Relaxed surfaces of AgSbS2 (R-3)

Miller indices refer to the conventional cell with roughly a = 14.3 Å, c = 9.4 Å. A slab's termination, or an adsorbate's site, needn't be the most stable one. Unless it was free, the lattice is the bulk crystal's, which may come from another functional.

A (10-11) slab (12 Ag, 24 S and 12 Sb atoms), relaxed in r2SCAN+rVV10 with the first 20 atoms held:
48
Lattice="8.8282 0 0 -2.8278 8.363 0 0 0 28.2927" pbc="T T F"
S -0.494 2.849 11.464
Sb 1.93 3.575 11.58
S 4.826 4.929 11.611
Ag -1.492 5.172 12.277
S 0.738 6.558 12.29
Ag 3.503 6.836 12.839
S -2.432 7.976 13.021
Sb 2.769 0.295 13.186
S 5.976 1.003 13.367
Sb -0.607 1.832 13.717
Sb 4.469 3.551 14.576
S 6.714 4.38 14.925
Sb 1.093 5.087 15.107
S 3.466 5.77 15.271
Ag 6.359 6.909 15.453
Ag 5.354 0.211 16.015
S 0.296 7.188 16.003
S 7.864 0.453 16.682
Sb 1.932 1.807 16.712
S 4.355 2.533 16.829
Sb -1.489 7.602 7.205
S 0.745 8.337 7.583
Sb 6.779 0.683 7.733
S 0.3 1.38 7.833
Ag 3.269 2.365 8.357
S 5.986 2.803 8.561
Ag -0.675 4.136 8.965
S 1.875 4.339 9.269
Sb 4.762 5.754 9.325
S -1.659 6.508 9.434
Ag 1.309 7.113 9.798
S 3.844 7.962 9.99
S 2.845 1.37 10.934
Ag 5.378 2.186 11.047
Ag 7.312 3.197 17.246
S 1.017 4.013 17.359
S 6.018 5.783 18.303
Ag -0.275 6.632 18.495
S 2.693 7.237 18.859
S 1.987 1.043 19.023
Sb 5.1 7.992 18.968
Ag 4.537 1.246 19.327
S 6.704 2.579 19.732
Ag 0.593 3.017 19.936
S 3.562 4.002 20.46
Sb 5.911 4.699 20.56
S 0.289 5.408 20.71
Sb 2.523 6.144 21.088

A (01-12) slab (18 Ag, 36 S and 18 Sb atoms), relaxed in r2SCAN+rVV10 with the first 24 atoms held:
72
Lattice="8.8282 0 0 0 14.3458 0 0 0 26.6444" pbc="T T F"
Ag 8.181 11.258 11.5
S 3.566 4.271 11.568
Sb 7.297 0.516 11.983
S 2.857 7.72 12.016
Ag 6.331 4.227 12.182
S 1.864 11.123 12.196
Ag 5.377 8.311 12.611
S 0.714 1.048 12.708
S 0.395 5.111 12.924
Sb 4.76 12.268 12.919
Sb 3.921 1.561 13.228
S 8.334 8.688 13.252
Sb 2.769 5.611 13.416
S 7.183 12.831 13.392
S 6.294 2.062 13.72
Sb 1.93 9.25 13.726
S 5.976 6.125 13.936
Ag 1.313 13.207 14.034
S 4.826 10.396 14.448
Ag 0.358 2.946 14.462
S 3.832 13.799 14.628
Sb 8.221 6.657 14.662
S 3.123 2.902 15.076
Ag 7.336 10.261 15.144
S 6.344 11.163 7.22
S 5.727 0.336 7.478
S 4.931 3.75 7.565
Sb 1.396 7.771 7.66
Ag 2.812 4.512 8.282
Ag 8.599 11.446 8.298
S 3.595 8.231 8.445
Sb 7.509 5.054 8.501
S 3.077 12.234 8.519
Ag 7.808 1.134 8.699
S 2.328 1.499 8.782
Sb 6.689 8.738 8.804
Sb 5.516 12.601 8.92
Sb 4.803 1.948 9.124
S 1.058 5.826 9.144
S 0.297 9.215 9.338
S 0.005 13.402 9.746
Ag 4.194 6.292 9.993
S 7.786 3.225 10.075
Ag 3.153 10.127 10.138
S 6.709 6.523 10.275
Sb 2.312 13.846 10.257
Ag 1.437 3.019 10.806
S 5.999 9.998 10.76
Ag 5.253 4.154 15.839
S 0.69 11.52 15.884
S 8.809 0.65 16.369
Sb 4.378 7.673 16.387
Ag 3.536 11.391 16.507
S 7.731 3.947 16.569
Ag 2.496 0.881 16.651
S 6.685 8.117 16.898
S 6.393 12.304 17.307
S 5.631 1.347 17.5
Sb 1.887 5.224 17.521
Sb 1.173 8.918 17.725
Sb 0 12.781 17.84
S 4.362 5.674 17.862
Ag 7.71 6.039 17.946
Sb 8.009 2.119 18.144
S 3.613 9.285 18.125
S 3.094 13.288 18.2
Ag 6.919 10.072 18.347
Ag 3.877 2.661 18.362
Sb 5.293 13.747 18.985
S 1.758 3.423 19.079
S 0.963 6.837 19.167
S 0.346 10.356 19.424

A (0001) slab (24 Ag, 48 S and 24 Sb atoms), relaxed in r2SCAN+rVV10 with the first 36 atoms held:
96
Lattice="14.3458 0 0 7.1729 12.4238 0 0 0 26.6932" pbc="T T F"
S 14.893 6.217 11.685
S 12.284 8.841 11.685
S 15.861 9.789 11.685
S 10.396 1.071 11.778
S 2.902 2.885 11.778
S 8.221 8.468 11.778
S 11.443 5.397 11.86
S 18.296 7.212 11.86
S 13.298 12.239 11.86
S 13.799 2.065 11.953
S 20.004 10.917 11.953
S 9.235 11.865 11.953
Sb 12.268 0.604 13.236
Sb 1.561 1.497 13.236
Sb 7.689 10.323 13.236
Ag 17.292 5.267 13.311
Ag 10.261 7.239 13.311
Ag 15.484 12.342 13.311
Ag 13.207 4.223 13.382
Ag 18.43 9.326 13.382
Ag 11.4 11.298 13.382
Sb 5.611 2.644 13.458
Sb 9.25 3.538 13.458
Sb 6.657 6.242 13.458
S 7.72 2.076 14.741
S 5.111 4.7 14.741
S 8.688 5.648 14.741
S 15.393 4.326 14.833
S 10.396 9.353 14.833
S 17.248 11.168 14.833
S 4.271 1.256 14.916
S 11.123 3.07 14.916
S 6.125 8.097 14.916
S 12.831 6.776 15.008
S 16.408 7.724 15.008
S 13.799 10.348 15.008
Sb 13.713 2.269 7.193
Sb 19.87 10.741 7.193
Sb 9.454 11.837 7.193
S 12.438 0.493 8.386
Ag 10.099 0.735 8.405
S 1.381 1.406 8.386
Ag 2.76 3.31 8.405
Ag 8.66 8.379 8.405
S 7.7 10.525 8.386
S 7.82 0.119 8.604
S 3.367 5.592 8.604
S 10.333 6.712 8.604
S 5.515 2.786 8.781
S 9.176 3.383 8.781
S 13.279 3.917 8.822
S 6.828 6.255 8.781
S 18.66 9.541 8.822
S 11.099 11.389 8.822
Sb 7.484 1.983 10.067
Sb 5.148 4.951 10.067
Sb 8.887 5.49 10.067
Ag 4.108 1.081 10.287
Ag 11.356 3.017 10.287
Ag 6.055 8.326 10.287
Ag 15.264 4.015 10.446
Sb 12.752 6.808 10.357
Sb 16.42 7.639 10.357
Ag 10.191 9.622 10.446
Sb 13.866 10.4 10.357
Ag 17.583 11.211 10.446
Ag 6.255 0.126 16.247
Ag 11.109 5.354 16.247
Ag 4.155 6.944 16.247
Sb 14.826 6.165 16.337
Sb 12.272 8.926 16.337
Sb 15.94 9.757 16.337
Ag 10.163 1.124 16.406
Ag 3.065 3.06 16.406
Ag 8.291 8.239 16.406
Sb 14.035 2.158 16.626
Sb 19.805 11.075 16.626
Sb 9.198 11.614 16.626
S 8.24 0.224 17.871
S 12.343 0.758 17.912
S 1.658 1.355 17.912
S 3.247 5.176 17.871
S 10.032 7.024 17.871
S 7.518 10.31 17.912
S 13.699 4.022 18.09
S 18.359 9.853 18.09
S 10.979 10.973 18.09
Ag 4.413 0.831 18.288
S 5.792 2.736 18.307
Ag 11.419 3.406 18.288
S 9.081 3.648 18.307
S 6.646 6.04 18.307
Ag 5.686 8.186 18.288
Sb 7.805 1.872 19.5
Sb 4.891 4.728 19.5
Sb 8.822 5.824 19.5

A (31-42) slab (24 Ag, 48 S and 24 Sb atoms), relaxed in r2SCAN+rVV10 with the first 48 atoms held:
96
Lattice="8.8282 0 0 -2.4832 22.3971 0 0 0 28.5163" pbc="T T F"
S 1.998 17.788 12.504
S -2.09 19.55 12.609
S 2.803 0.159 12.702
Ag 3.186 6.423 12.726
Ag -0.647 8.18 12.708
S 7.183 10.64 12.712
Sb 5.048 1.057 12.758
Sb 4.76 9.917 12.841
Ag 1.313 11.374 12.834
S 3.832 12.21 12.761
S 3.568 21.129 12.833
Sb 5.941 21.828 12.763
S 0.294 5.287 12.929
Ag 2.549 15.042 12.928
Sb -0.898 16.5 12.921
Sb 1.297 2.963 13.004
Sb 6.749 4.589 12.999
S 0.029 14.207 13.001
Ag 0.676 19.994 13.036
S 3.542 3.86 13.06
S 5.507 15.776 13.05
Ag 4.509 18.237 13.054
S 5.951 6.867 13.153
S 1.864 8.628 13.258
S 4.826 9.892 15.259
S 0.738 11.653 15.363
Ag 2.181 0.283 15.463
S 1.183 2.744 15.466
S 6.66 4.313 15.515
Sb -0.059 13.932 15.518
S 3.148 14.66 15.456
Sb 5.393 15.557 15.513
Ag 3.531 20.924 15.48
Sb 7.588 2.02 15.595
Ag 4.141 3.478 15.588
S 6.396 13.233 15.587
Ag 5.377 7.146 15.682
Sb 1.93 8.603 15.675
S 0.639 19.788 15.684
S 2.857 6.31 15.756
S -0.494 7.88 15.804
Ag 7.336 10.34 15.808
Ag 3.503 12.097 15.791
Sb 1.641 17.463 15.758
S 3.887 18.361 15.815
Sb -1.735 19.089 15.753
S 6.296 21.367 15.907
S 4.692 0.732 16.012
S 3.391 20.653 7.055
Sb 0.968 20.224 7.399
Ag 5.116 0.947 7.533
S 7.445 1.701 7.519
Sb 4.511 18.494 7.469
Ag 6.116 21.881 7.472
S 2.805 0.148 7.593
S -2.135 19.473 7.559
Sb 7.545 2.004 9.902
S 4.319 18.496 9.937
S 1.023 20.002 9.89
Ag 2.298 0.116 10.134
S 6.279 13.177 10.13
Sb 1.934 17.704 10.082
Ag -1.553 19.211 10.075
Sb 7.32 10.947 10.249
S 5.183 1.373 10.32
S 0.732 11.756 10.328
Sb 3.931 12.479 10.279
Ag 0.404 14.262 10.261
Ag 5.324 16.101 10.278
S 6.044 22.145 10.276
S 3.128 14.749 10.355
S -0.957 16.441 10.481
S 7.647 2.08 18.035
Ag 1.365 2.419 18.238
S 3.562 3.771 18.161
Sb 2.758 6.042 18.238
S 5.957 6.764 18.189
S 1.506 17.147 18.197
S -1.838 18.773 18.241
Ag 6.286 4.258 18.255
Sb -0.63 7.574 18.267
Sb 4.756 0.816 18.435
S 0.411 5.343 18.386
Ag 4.392 18.404 18.382
Ag 5.759 21.706 18.442
S 2.371 0.024 18.579
Sb -0.855 16.516 18.615
S 3.184 20.915 18.626
S 3.885 18.372 20.924
Sb 2.179 0.026 21.047
S -0.756 16.819 20.997
Ag 1.573 17.573 20.983
Ag -1.909 19.037 21.044
S 6.341 21.445 20.958
Sb 3.238 20.694 21.117
S 0.815 20.264 21.461
